Relaxed structures from a DFT study of Nb on Mo's site in free-standing monolayer MoS2 (2H) under 2% biaxial compression

They can include metastable forms and reference structures, such as a clean host or a free molecule. Learned potentials proposed many of the starting structures, and made any amorphous part.

A slab (Mo35NbS72, charge +2, net moment 1 μB), relaxed in r2SCAN+rVV10:
108
Lattice="18.6531 0 0 -9.3265 16.154 0 0 0 19" pbc="T T F"
S 0.003 1.837 7.907
S 3.111 1.794 7.927
S 6.224 1.796 7.92
S 9.33 1.794 7.919
S 12.432 1.794 7.92
S 15.545 1.797 7.926
S -1.559 4.505 7.916
S 1.561 4.507 7.915
S 4.67 4.488 7.921
S 7.774 4.486 7.92
S 10.881 4.488 7.921
S 13.988 4.487 7.921
S -3.109 7.184 7.92
S 0.003 7.184 7.92
S 3.111 7.183 7.919
S 6.22 7.179 7.919
S 9.329 7.176 7.92
S 12.436 7.177 7.918
S -4.657 9.867 7.919
S -1.552 9.871 7.918
S 1.555 9.873 7.919
S 4.662 9.867 7.919
S 7.772 9.865 7.92
S 10.883 9.867 7.921
S -6.204 12.549 7.918
S -3.102 12.561 7.92
S 0.003 12.561 7.918
S 3.104 12.559 7.919
S 6.208 12.551 7.919
S 9.331 12.559 7.924
S -7.73 15.235 7.904
S -4.641 15.249 7.915
S 4.647 15.25 7.917
S 7.734 15.233 7.907
S -1.549 15.253 7.92
S 1.552 15.255 7.92
Mo 6.227 0 9.5
Mo 9.327 -0.001 9.5
Mo 12.43 0 9.5
Mo -1.563 2.724 9.5
Mo 1.564 2.726 9.5
Mo 4.668 2.692 9.5
Mo 7.778 2.69 9.5
Mo 10.88 2.692 9.5
Mo 13.987 2.69 9.5
Mo -3.111 5.392 9.5
Mo 0.002 5.389 9.5
Mo 3.115 5.39 9.5
Mo 6.221 5.388 9.5
Mo 9.327 5.383 9.5
Mo 12.436 5.386 9.5
Mo -4.664 8.075 9.5
Mo -1.552 8.079 9.5
Mo 1.557 8.081 9.5
Mo 4.664 8.075 9.5
Mo 7.774 8.073 9.5
Mo 10.884 8.073 9.5
Mo -6.21 10.76 9.5
Mo -3.104 10.767 9.5
Mo 0 10.767 9.5
Mo 3.108 10.765 9.5
Mo 6.216 10.76 9.5
Mo 9.326 10.764 9.5
Mo -7.753 13.437 9.5
Mo 7.757 13.441 9.5
Mo -4.656 13.458 9.5
Mo -1.547 13.458 9.5
Mo 1.553 13.459 9.5
Mo 4.656 13.455 9.5
Mo -6.182 16.142 9.5
Mo 6.19 16.145 9.5
Nb -9.319 16.151 9.5
S 0.003 1.837 11.093
S 3.111 1.794 11.072
S 6.224 1.796 11.079
S 9.329 1.794 11.081
S 12.432 1.794 11.08
S 15.545 1.797 11.074
S -1.559 4.505 11.084
S 1.562 4.507 11.085
S 4.67 4.488 11.079
S 7.774 4.486 11.079
S 10.881 4.488 11.079
S 13.988 4.487 11.079
S -3.109 7.184 11.08
S 0.003 7.184 11.079
S 3.111 7.183 11.08
S 6.22 7.179 11.081
S 9.329 7.176 11.079
S 12.436 7.177 11.081
S -4.657 9.867 11.08
S -1.552 9.871 11.081
S 1.555 9.873 11.081
S 4.662 9.867 11.08
S 7.772 9.865 11.08
S 10.883 9.867 11.078
S -6.204 12.549 11.082
S -3.102 12.561 11.079
S 0.003 12.561 11.081
S 3.104 12.559 11.081
S 6.208 12.55 11.081
S 9.331 12.559 11.076
S -7.73 15.235 11.096
S -4.641 15.249 11.085
S 4.647 15.25 11.083
S 7.734 15.233 11.093
S -1.549 15.253 11.08
S 1.551 15.255 11.08

A slab (Mo35NbS72, charge +2, net moment 3 μB), relaxed in r2SCAN+rVV10:
108
Lattice="18.6531 0 0 -9.3265 16.154 0 0 0 19" pbc="T T F"
S 0 1.849 7.92
S 3.113 1.796 7.927
S 6.224 1.797 7.921
S 9.327 1.796 7.919
S 12.43 1.797 7.921
S 15.542 1.796 7.927
S -1.562 4.515 7.919
S 1.563 4.515 7.919
S 4.669 4.491 7.921
S 7.775 4.488 7.921
S 10.88 4.488 7.921
S 13.985 4.491 7.921
S -3.111 7.187 7.919
S 0.001 7.191 7.92
S 3.112 7.187 7.919
S 6.22 7.178 7.919
S 9.327 7.177 7.921
S 12.435 7.178 7.919
S -4.657 9.866 7.919
S -1.552 9.873 7.919
S 1.553 9.873 7.919
S 4.658 9.866 7.919
S 7.772 9.865 7.921
S 10.882 9.865 7.922
S -6.197 12.543 7.919
S 6.198 12.543 7.919
S -3.098 12.558 7.92
S 0.001 12.562 7.919
S 3.099 12.558 7.92
S 9.327 12.56 7.926
S -7.724 15.229 7.92
S -4.634 15.249 7.919
S 4.635 15.249 7.919
S 7.725 15.229 7.92
S -1.546 15.254 7.919
S 1.547 15.254 7.919
Nb 0.001 -0.001 9.5
Mo 6.232 0.001 9.5
Mo 9.327 0.001 9.5
Mo 12.422 0.001 9.5
Mo -1.565 2.732 9.5
Mo 1.566 2.732 9.5
Mo 4.666 2.693 9.5
Mo 7.777 2.693 9.5
Mo 10.878 2.693 9.5
Mo 13.989 2.693 9.5
Mo -3.116 5.396 9.5
Mo 0.001 5.398 9.5
Mo 3.118 5.396 9.5
Mo 6.221 5.387 9.5
Mo 9.327 5.384 9.5
Mo 12.433 5.387 9.5
Mo -4.664 8.076 9.5
Mo -1.555 8.083 9.5
Mo 1.556 8.083 9.5
Mo 4.665 8.076 9.5
Mo 7.771 8.072 9.5
Mo 10.883 8.072 9.5
Mo -6.211 10.756 9.5
Mo -3.104 10.765 9.5
Mo 0.001 10.769 9.5
Mo 3.105 10.765 9.5
Mo 6.212 10.756 9.5
Mo 9.327 10.767 9.5
Mo -7.743 13.432 9.5
Mo 7.744 13.432 9.5
Mo -4.651 13.454 9.5
Mo -1.548 13.459 9.5
Mo 1.549 13.459 9.5
Mo 4.652 13.454 9.5
Mo -6.177 16.143 9.5
Mo 6.178 16.143 9.5
S 0 1.849 11.08
S 3.113 1.796 11.073
S 6.224 1.797 11.079
S 9.327 1.796 11.081
S 12.43 1.797 11.079
S 15.542 1.796 11.073
S -1.562 4.515 11.081
S 1.563 4.515 11.081
S 4.669 4.491 11.079
S 7.775 4.488 11.08
S 10.88 4.488 11.08
S 13.985 4.491 11.079
S -3.111 7.187 11.081
S 0.001 7.191 11.08
S 3.112 7.187 11.081
S 6.219 7.178 11.081
S 9.327 7.177 11.08
S 12.435 7.178 11.081
S -4.657 9.866 11.081
S -1.552 9.873 11.081
S 1.553 9.873 11.081
S 4.658 9.866 11.081
S 7.772 9.865 11.079
S 10.882 9.865 11.079
S -6.197 12.543 11.081
S 6.198 12.543 11.08
S -3.099 12.558 11.08
S 0 12.562 11.081
S 3.1 12.558 11.08
S 9.327 12.56 11.073
S -7.724 15.229 11.08
S -4.634 15.249 11.081
S 4.635 15.249 11.081
S 7.725 15.229 11.08
S -1.546 15.254 11.081
S 1.547 15.254 11.081

A slab (Mo35NbS72, net moment 1 μB), relaxed in r2SCAN+rVV10:
108
Lattice="18.6531 0 0 -9.3265 16.154 0 0 0 19" pbc="T T F"
S -0.002 1.834 7.908
S 3.113 1.798 7.925
S 6.223 1.794 7.922
S 9.326 1.794 7.922
S 12.434 1.796 7.922
S 15.55 1.792 7.932
S -1.557 4.508 7.915
S 1.561 4.498 7.922
S 4.664 4.488 7.924
S 7.773 4.488 7.922
S 10.882 4.487 7.923
S 13.988 4.487 7.923
S -3.108 7.183 7.923
S 0.001 7.184 7.922
S 3.11 7.185 7.92
S 6.219 7.179 7.923
S 9.326 7.178 7.922
S 12.436 7.18 7.922
S -4.66 9.869 7.921
S -1.553 9.873 7.921
S 1.555 9.872 7.922
S 4.659 9.868 7.92
S 7.771 9.87 7.924
S 10.885 9.868 7.922
S -6.21 12.557 7.924
S -3.103 12.561 7.92
S -0.001 12.561 7.921
S 3.105 12.561 7.922
S 6.212 12.553 7.922
S 9.326 12.558 7.924
S -7.733 15.234 7.895
S 4.644 15.248 7.915
S 7.737 15.239 7.908
S -4.652 15.254 7.924
S -1.551 15.255 7.922
S 1.552 15.254 7.923
Mo 3.123 0.001 9.5
Mo 12.431 0 9.5
Mo -1.556 2.732 9.5
Mo 1.566 2.708 9.5
Mo 4.67 2.691 9.5
Mo 7.774 2.693 9.5
Mo 10.879 2.69 9.5
Mo 13.989 2.692 9.5
Mo -3.111 5.389 9.5
Mo 0 5.39 9.5
Mo 3.111 5.396 9.5
Mo 6.219 5.385 9.5
Mo 9.328 5.384 9.5
Mo 12.436 5.387 9.5
Mo -4.662 8.076 9.5
Mo -1.553 8.082 9.5
Mo 1.555 8.079 9.5
Mo 4.663 8.077 9.5
Mo 7.773 8.075 9.5
Mo 10.881 8.075 9.5
Mo -6.212 10.763 9.5
Mo -3.106 10.768 9.5
Mo 0.001 10.768 9.5
Mo 3.108 10.768 9.5
Mo 6.209 10.761 9.5
Mo 9.331 10.764 9.5
Mo 7.766 13.445 9.5
Mo 10.885 13.448 9.5
Mo -4.652 13.455 9.5
Mo -1.552 13.46 9.5
Mo 1.551 13.458 9.5
Mo 4.657 13.458 9.5
Nb -9.305 16.142 9.5
Mo 6.183 16.135 9.5
Mo -3.101 16.152 9.5
Mo 0.001 16.152 9.5
S -0.002 1.833 11.092
S 3.113 1.798 11.075
S 6.223 1.794 11.078
S 9.326 1.794 11.078
S 12.434 1.796 11.077
S 15.549 1.792 11.067
S -1.557 4.508 11.085
S 1.561 4.498 11.078
S 4.665 4.488 11.076
S 7.773 4.488 11.077
S 10.882 4.487 11.076
S 13.988 4.487 11.077
S -3.108 7.183 11.077
S 0.001 7.184 11.077
S 3.11 7.185 11.08
S 6.219 7.179 11.077
S 9.326 7.178 11.077
S 12.436 7.18 11.078
S -4.66 9.869 11.078
S -1.553 9.873 11.078
S 1.555 9.872 11.078
S 4.659 9.868 11.08
S 7.771 9.87 11.076
S 10.885 9.868 11.078
S -6.21 12.556 11.076
S -3.103 12.561 11.08
S 0 12.561 11.078
S 3.105 12.561 11.078
S 6.212 12.554 11.077
S 9.326 12.558 11.076
S -7.733 15.234 11.105
S 4.644 15.248 11.084
S 7.737 15.239 11.092
S -4.652 15.253 11.076
S -1.55 15.255 11.078
S 1.552 15.254 11.077

A slab (Mo35NbS72, charge +1, net moment 2 μB), relaxed in r2SCAN+rVV10:
108
Lattice="18.6531 0 0 -9.3265 16.154 0 0 0 19" pbc="T T F"
S 0 1.837 7.903
S 3.114 1.796 7.926
S 6.222 1.796 7.922
S 9.327 1.795 7.919
S 12.433 1.796 7.919
S 15.545 1.795 7.926
S -1.558 4.505 7.916
S 1.56 4.5 7.92
S 4.666 4.49 7.922
S 7.773 4.487 7.921
S 10.88 4.488 7.921
S 13.987 4.489 7.92
S -3.109 7.184 7.92
S 0.001 7.184 7.92
S 3.11 7.183 7.92
S 6.217 7.179 7.921
S 9.327 7.179 7.921
S 12.435 7.179 7.919
S -4.659 9.87 7.919
S -1.552 9.872 7.918
S 1.554 9.872 7.919
S 4.66 9.869 7.919
S 7.771 9.868 7.92
S 10.881 9.868 7.921
S -6.206 12.553 7.918
S -3.105 12.562 7.92
S 0 12.562 7.918
S 3.105 12.56 7.919
S 6.207 12.552 7.917
S 9.329 12.562 7.926
S -7.735 15.235 7.898
S 7.737 15.237 7.906
S -4.649 15.254 7.92
S -1.55 15.254 7.919
S 1.55 15.255 7.919
S 4.646 15.251 7.915
Nb 0.016 -0.001 9.5
Mo 9.326 0 9.498
Mo 12.428 -0.001 9.498
Mo -1.561 2.723 9.499
Mo 1.563 2.711 9.501
Mo 4.669 2.695 9.501
Mo 7.775 2.693 9.499
Mo 10.88 2.691 9.498
Mo 13.987 2.693 9.498
Mo -3.112 5.39 9.499
Mo 0.001 5.392 9.5
Mo 3.112 5.392 9.501
Mo 6.22 5.386 9.5
Mo 9.326 5.385 9.499
Mo 12.435 5.387 9.498
Mo -4.664 8.077 9.498
Mo -1.554 8.081 9.499
Mo 1.556 8.08 9.499
Mo 4.662 8.077 9.5
Mo 7.771 8.075 9.499
Mo 10.883 8.074 9.499
Mo -6.213 10.763 9.499
Mo -3.105 10.767 9.498
Mo 0 10.769 9.498
Mo 3.106 10.767 9.498
Mo 6.213 10.762 9.499
Mo 9.326 10.765 9.499
Mo -7.755 13.442 9.5
Mo 7.755 13.443 9.499
Mo -4.656 13.458 9.499
Mo -1.551 13.46 9.498
Mo 1.552 13.459 9.498
Mo 4.657 13.458 9.498
Mo 6.188 16.143 9.498
Mo -6.197 16.152 9.501
Mo -3.099 16.152 9.5
S -0.001 1.836 11.096
S 3.114 1.796 11.075
S 6.223 1.796 11.078
S 9.328 1.795 11.078
S 12.433 1.795 11.077
S 15.544 1.795 11.071
S -1.558 4.505 11.082
S 1.559 4.5 11.081
S 4.667 4.49 11.079
S 7.774 4.487 11.078
S 10.881 4.487 11.076
S 13.987 4.489 11.076
S -3.11 7.184 11.077
S 0.001 7.185 11.078
S 3.11 7.184 11.08
S 6.218 7.18 11.078
S 9.327 7.179 11.077
S 12.436 7.179 11.078
S -4.659 9.869 11.078
S -1.552 9.872 11.078
S 1.553 9.873 11.078
S 4.66 9.869 11.078
S 7.771 9.868 11.078
S 10.881 9.868 11.077
S -6.206 12.552 11.081
S -3.104 12.561 11.078
S 0.001 12.562 11.078
S 3.105 12.561 11.077
S 6.207 12.553 11.08
S 9.328 12.562 11.073
S -7.736 15.235 11.102
S 7.737 15.236 11.091
S -4.649 15.254 11.08
S -1.549 15.254 11.079
S 1.55 15.254 11.077
S 4.646 15.251 11.081

A slab (Mo35NbS72, charge +1), relaxed in r2SCAN+rVV10:
108
Lattice="18.6531 0 0 -9.3265 16.154 0 0 0 19" pbc="T T F"
S -0.005 1.833 7.909
S 3.115 1.802 7.924
S 6.227 1.793 7.921
S 9.325 1.793 7.923
S 12.434 1.798 7.923
S 15.553 1.791 7.934
S -1.557 4.513 7.913
S 1.563 4.498 7.922
S 4.665 4.487 7.925
S 7.774 4.49 7.923
S 10.883 4.486 7.925
S 13.986 4.486 7.923
S -3.107 7.182 7.924
S 0 7.183 7.923
S 3.11 7.187 7.92
S 6.221 7.178 7.924
S 9.325 7.176 7.923
S 12.435 7.182 7.923
S -4.66 9.868 7.922
S -1.553 9.875 7.922
S 1.557 9.871 7.923
S 4.658 9.866 7.92
S 7.772 9.87 7.925
S 10.887 9.865 7.922
S -6.211 12.558 7.926
S -3.1 12.559 7.92
S -0.002 12.56 7.922
S 3.105 12.562 7.923
S 6.213 12.552 7.923
S 9.324 12.554 7.922
S -7.73 15.233 7.892
S 4.64 15.246 7.913
S 7.736 15.242 7.909
S -4.653 15.253 7.925
S -1.55 15.256 7.923
S 1.554 15.253 7.924
Mo 3.12 0.007 9.5
Mo 6.225 -0.001 9.501
Mo 12.432 0.003 9.501
Mo -1.555 2.742 9.5
Mo 1.566 2.705 9.5
Mo 4.674 2.688 9.501
Mo 7.775 2.696 9.502
Mo 10.877 2.689 9.502
Mo 13.992 2.69 9.501
Mo 0.001 5.388 9.501
Mo 3.112 5.399 9.501
Mo 6.219 5.384 9.502
Mo 9.329 5.383 9.502
Mo 12.437 5.389 9.502
Mo 15.54 5.386 9.501
Mo -4.66 8.075 9.502
Mo -1.553 8.084 9.502
Mo 1.555 8.077 9.502
Mo 4.665 8.076 9.502
Mo 7.774 8.076 9.502
Mo 10.879 8.073 9.502
Mo -6.212 10.763 9.501
Mo -3.108 10.768 9.502
Mo 0.003 10.767 9.502
Mo 3.109 10.769 9.502
Mo 6.207 10.759 9.501
Mo 9.335 10.762 9.501
Mo 7.769 13.447 9.5
Mo 10.878 13.448 9.5
Mo -4.647 13.453 9.501
Mo -1.552 13.461 9.502
Mo 1.549 13.457 9.502
Mo 4.659 13.458 9.501
Nb -9.299 16.139 9.5
Mo 6.176 16.13 9.5
Mo 0.003 16.152 9.502
S -0.005 1.832 11.091
S 3.115 1.802 11.078
S 6.226 1.793 11.082
S 9.325 1.793 11.081
S 12.434 1.798 11.08
S 15.553 1.79 11.067
S -1.557 4.512 11.089
S 1.563 4.497 11.08
S 4.664 4.487 11.078
S 7.774 4.49 11.081
S 10.884 4.486 11.079
S 13.986 4.485 11.079
S -3.107 7.182 11.079
S 0 7.183 11.08
S 3.11 7.186 11.083
S 6.221 7.178 11.08
S 9.325 7.176 11.081
S 12.435 7.182 11.081
S -4.661 9.868 11.081
S -1.553 9.875 11.082
S 1.557 9.871 11.081
S 4.658 9.867 11.083
S 7.772 9.871 11.078
S 10.887 9.866 11.081
S -6.211 12.558 11.075
S -3.101 12.56 11.084
S -0.002 12.56 11.082
S 3.105 12.563 11.08
S 6.214 12.552 11.078
S 9.324 12.554 11.079
S -7.731 15.234 11.108
S 4.641 15.246 11.088
S 7.736 15.242 11.091
S -4.654 15.253 11.077
S -1.55 15.256 11.081
S 1.554 15.254 11.079

A slab (Mo35NbS72, charge +1, net moment 2 μB), relaxed in HSE06:
108
Lattice="18.5239 0 0 -9.262 16.0422 0 0 0 19" pbc="T T F"
S -0.002 1.829 7.922
S 3.095 1.783 7.934
S 6.178 1.784 7.931
S 9.262 1.784 7.928
S 12.345 1.783 7.929
S 15.438 1.782 7.942
S -1.547 4.484 7.921
S 1.55 4.47 7.928
S 4.635 4.462 7.93
S 7.72 4.456 7.929
S 10.803 4.457 7.931
S 13.89 4.459 7.929
S -3.091 7.136 7.93
S 0.003 7.138 7.93
S 3.089 7.134 7.928
S 6.174 7.13 7.93
S 9.263 7.129 7.93
S 12.349 7.128 7.928
S -4.626 9.802 7.929
S -1.542 9.803 7.928
S 1.541 9.805 7.929
S 4.628 9.801 7.928
S 7.717 9.797 7.93
S 10.805 9.799 7.931
S -6.163 12.463 7.928
S -3.084 12.475 7.93
S 0.001 12.476 7.928
S 3.082 12.471 7.929
S 6.163 12.464 7.927
S 9.267 12.473 7.933
S -7.674 15.125 7.897
S -1.539 15.148 7.928
S 4.604 15.141 7.921
S 7.678 15.129 7.926
S -4.614 15.15 7.929
S 1.536 15.15 7.93
Mo 3.108 -0.002 9.5
Mo 6.187 -0.002 9.5
Mo 9.259 0.002 9.5
Mo 12.341 0 9.5
Mo -1.55 2.728 9.5
Mo 1.558 2.693 9.5
Mo 4.636 2.679 9.5
Mo 7.721 2.674 9.5
Mo 10.805 2.673 9.5
Mo 13.888 2.676 9.5
Mo 6.179 5.349 9.5
Mo 9.26 5.348 9.5
Mo 12.349 5.349 9.5
Mo -3.09 5.354 9.5
Mo 0 5.357 9.5
Mo 3.09 5.356 9.5
Mo -1.543 8.025 9.5
Mo 1.547 8.025 9.5
Mo 4.63 8.022 9.5
Mo 7.717 8.017 9.5
Mo 10.809 8.018 9.5
Mo 13.889 8.023 9.5
Mo -6.17 10.686 9.5
Mo -3.082 10.692 9.5
Mo -0.002 10.696 9.5
Mo 3.084 10.69 9.5
Mo 6.171 10.687 9.5
Mo 9.26 10.691 9.5
Mo -7.703 13.347 9.5
Mo 7.704 13.344 9.5
Mo -4.626 13.367 9.5
Mo -1.54 13.366 9.5
Mo 1.542 13.366 9.5
Mo 4.623 13.365 9.5
Nb -9.217 16.024 9.5
Mo 6.126 16.019 9.5
S -0.002 1.829 11.078
S 3.095 1.783 11.066
S 6.178 1.784 11.069
S 9.262 1.784 11.071
S 12.345 1.783 11.071
S 15.438 1.782 11.058
S -1.547 4.484 11.079
S 1.55 4.47 11.072
S 4.635 4.462 11.07
S 7.72 4.456 11.07
S 10.803 4.457 11.069
S 13.89 4.459 11.07
S -3.091 7.136 11.069
S 0.003 7.138 11.07
S 3.089 7.134 11.072
S 6.174 7.13 11.07
S 9.263 7.129 11.07
S 12.349 7.128 11.072
S -4.626 9.802 11.071
S -1.542 9.803 11.072
S 1.541 9.805 11.071
S 4.628 9.801 11.071
S 7.717 9.797 11.07
S 10.805 9.799 11.069
S -6.162 12.463 11.072
S -3.084 12.475 11.069
S 0.001 12.477 11.071
S 3.082 12.471 11.07
S 6.163 12.463 11.073
S 9.267 12.473 11.066
S -7.673 15.125 11.103
S -4.614 15.15 11.071
S -1.539 15.148 11.071
S 4.604 15.141 11.079
S 7.678 15.129 11.074
S 1.536 15.15 11.069

A slab (Mo35NbS72, net moment 1 μB), relaxed in HSE06:
108
Lattice="18.5239 0 0 -9.262 16.0422 0 0 0 19" pbc="T T F"
S -0.002 1.825 7.922
S 3.095 1.785 7.934
S 6.179 1.783 7.93
S 9.26 1.783 7.929
S 12.346 1.785 7.928
S 15.442 1.78 7.943
S -1.546 4.484 7.92
S 1.551 4.468 7.93
S 4.633 4.459 7.932
S 7.719 4.457 7.93
S 10.805 4.457 7.93
S 13.89 4.458 7.929
S -3.088 7.135 7.93
S 0.002 7.136 7.93
S 3.089 7.135 7.928
S 6.175 7.129 7.93
S 9.261 7.129 7.929
S 12.349 7.131 7.928
S -4.628 9.802 7.928
S -1.542 9.805 7.928
S 1.543 9.803 7.928
S 4.627 9.799 7.927
S 7.717 9.8 7.93
S 10.808 9.799 7.929
S -6.168 12.469 7.932
S -3.083 12.475 7.928
S -0.001 12.475 7.927
S 3.082 12.472 7.928
S 6.168 12.465 7.928
S 9.264 12.469 7.931
S -7.675 15.127 7.897
S -4.62 15.149 7.932
S -1.541 15.149 7.928
S 1.538 15.149 7.929
S 4.606 15.139 7.918
S 7.681 15.132 7.921
Mo 3.103 0.003 9.5
Mo 6.184 -0.001 9.499
Mo 9.261 0 9.498
Mo 12.343 0 9.497
Mo -1.545 2.73 9.499
Mo 1.56 2.69 9.501
Mo 4.638 2.674 9.501
Mo 7.72 2.675 9.499
Mo 10.804 2.672 9.498
Mo 13.889 2.675 9.498
Mo 6.177 5.348 9.5
Mo 9.262 5.347 9.498
Mo 12.349 5.35 9.498
Mo -3.09 5.353 9.498
Mo 0 5.355 9.5
Mo 3.09 5.359 9.5
Mo -4.632 8.022 9.498
Mo -1.543 8.026 9.498
Mo 1.546 8.024 9.499
Mo 4.63 8.021 9.499
Mo 7.718 8.019 9.498
Mo 10.805 8.019 9.498
Mo -6.17 10.687 9.498
Mo -3.085 10.694 9.498
Mo 0 10.695 9.498
Mo 3.086 10.692 9.497
Mo 6.166 10.686 9.498
Mo 9.265 10.689 9.498
Mo 7.713 13.347 9.498
Mo -4.622 13.364 9.499
Mo -1.541 13.367 9.498
Mo 1.54 13.365 9.497
Mo 4.623 13.365 9.497
Mo 10.809 13.353 9.499
Nb -9.222 16.02 9.501
Mo 6.126 16.015 9.498
S -0.003 1.826 11.078
S 3.095 1.785 11.068
S 6.18 1.782 11.069
S 9.261 1.782 11.068
S 12.346 1.784 11.067
S 15.441 1.779 11.053
S -1.547 4.484 11.078
S 1.551 4.469 11.07
S 4.634 4.459 11.068
S 7.72 4.457 11.068
S 10.805 4.456 11.066
S 13.89 4.457 11.067
S -3.088 7.135 11.067
S 0.002 7.137 11.068
S 3.089 7.136 11.071
S 6.175 7.13 11.068
S 9.262 7.129 11.068
S 12.349 7.131 11.068
S -4.628 9.802 11.068
S -1.542 9.805 11.068
S 1.543 9.804 11.068
S 4.627 9.8 11.069
S 7.717 9.8 11.066
S 10.808 9.799 11.068
S -6.167 12.468 11.066
S -3.083 12.474 11.069
S 0 12.475 11.068
S 3.082 12.473 11.066
S 6.167 12.465 11.067
S 9.263 12.469 11.066
S -7.675 15.126 11.103
S -4.619 15.149 11.067
S -1.54 15.149 11.068
S 1.539 15.149 11.066
S 4.605 15.139 11.076
S 7.679 15.131 11.076

A slab (Mo35NbS72, charge -1), relaxed in r2SCAN+rVV10:
108
Lattice="18.6531 0 0 -9.3265 16.154 0 0 0 19" pbc="T T F"
S 0.001 1.833 7.903
S 3.109 1.794 7.93
S 6.219 1.794 7.925
S 9.326 1.794 7.923
S 12.435 1.794 7.922
S 15.545 1.794 7.927
S -1.556 4.498 7.922
S 1.557 4.498 7.923
S 4.663 4.488 7.925
S 7.772 4.487 7.924
S 10.881 4.487 7.923
S 13.991 4.489 7.923
S -3.108 7.184 7.922
S 0 7.184 7.922
S 3.108 7.183 7.923
S 6.217 7.18 7.924
S 9.326 7.18 7.924
S 12.436 7.18 7.923
S -4.659 9.871 7.922
S -1.553 9.872 7.922
S 1.553 9.872 7.922
S 4.659 9.87 7.922
S 7.771 9.872 7.924
S 10.882 9.872 7.924
S -6.209 12.556 7.923
S -3.104 12.561 7.922
S 0 12.562 7.921
S 3.105 12.561 7.921
S 6.21 12.557 7.921
S 9.327 12.565 7.927
S -7.737 15.237 7.903
S 7.74 15.237 7.902
S -4.651 15.253 7.923
S -1.551 15.254 7.922
S 1.551 15.254 7.921
S 4.653 15.253 7.92
Nb 0.001 0 9.5
Mo -1.559 2.71 9.499
Mo 1.56 2.709 9.501
Mo 4.665 2.693 9.502
Mo 7.773 2.692 9.5
Mo 10.881 2.692 9.499
Mo 13.989 2.693 9.498
Mo -3.109 5.393 9.499
Mo 0 5.394 9.5
Mo 3.109 5.392 9.501
Mo 6.217 5.385 9.501
Mo 9.327 5.385 9.5
Mo 12.436 5.386 9.499
Mo -4.661 8.078 9.499
Mo -1.554 8.08 9.499
Mo 1.554 8.08 9.5
Mo 4.661 8.078 9.5
Mo 7.771 8.077 9.5
Mo 10.882 8.077 9.499
Mo -6.211 10.764 9.5
Mo -3.105 10.768 9.499
Mo 0 10.769 9.499
Mo 3.106 10.768 9.499
Mo 6.211 10.765 9.499
Mo 9.326 10.768 9.5
Mo -7.76 13.448 9.5
Mo 7.761 13.448 9.499
Mo -4.655 13.457 9.5
Mo -1.551 13.459 9.5
Mo 1.552 13.459 9.498
Mo 4.656 13.457 9.498
Mo -6.198 16.149 9.501
Mo 6.2 16.149 9.498
Mo -3.101 16.15 9.501
Mo 0 16.152 9.499
Mo 3.102 16.15 9.498
S 0 1.832 11.098
S 3.109 1.794 11.073
S 6.219 1.794 11.077
S 9.327 1.794 11.076
S 12.435 1.794 11.074
S 15.545 1.794 11.07
S -1.557 4.498 11.077
S 1.556 4.498 11.079
S 4.663 4.488 11.077
S 7.772 4.487 11.076
S 10.882 4.487 11.075
S 13.991 4.488 11.075
S -3.108 7.184 11.077
S 0 7.185 11.078
S 3.108 7.184 11.078
S 6.217 7.18 11.076
S 9.327 7.18 11.076
S 12.436 7.18 11.075
S -4.659 9.87 11.077
S -1.552 9.873 11.077
S 1.553 9.873 11.077
S 4.659 9.871 11.077
S 7.77 9.872 11.075
S 10.882 9.872 11.075
S -6.209 12.556 11.078
S -3.103 12.561 11.078
S 0.001 12.562 11.077
S 3.105 12.562 11.076
S 6.209 12.557 11.076
S 9.326 12.565 11.072
S -7.738 15.237 11.098
S 7.74 15.237 11.097
S -4.651 15.253 11.079
S -1.55 15.253 11.077
S 1.552 15.254 11.076
S 4.653 15.253 11.076
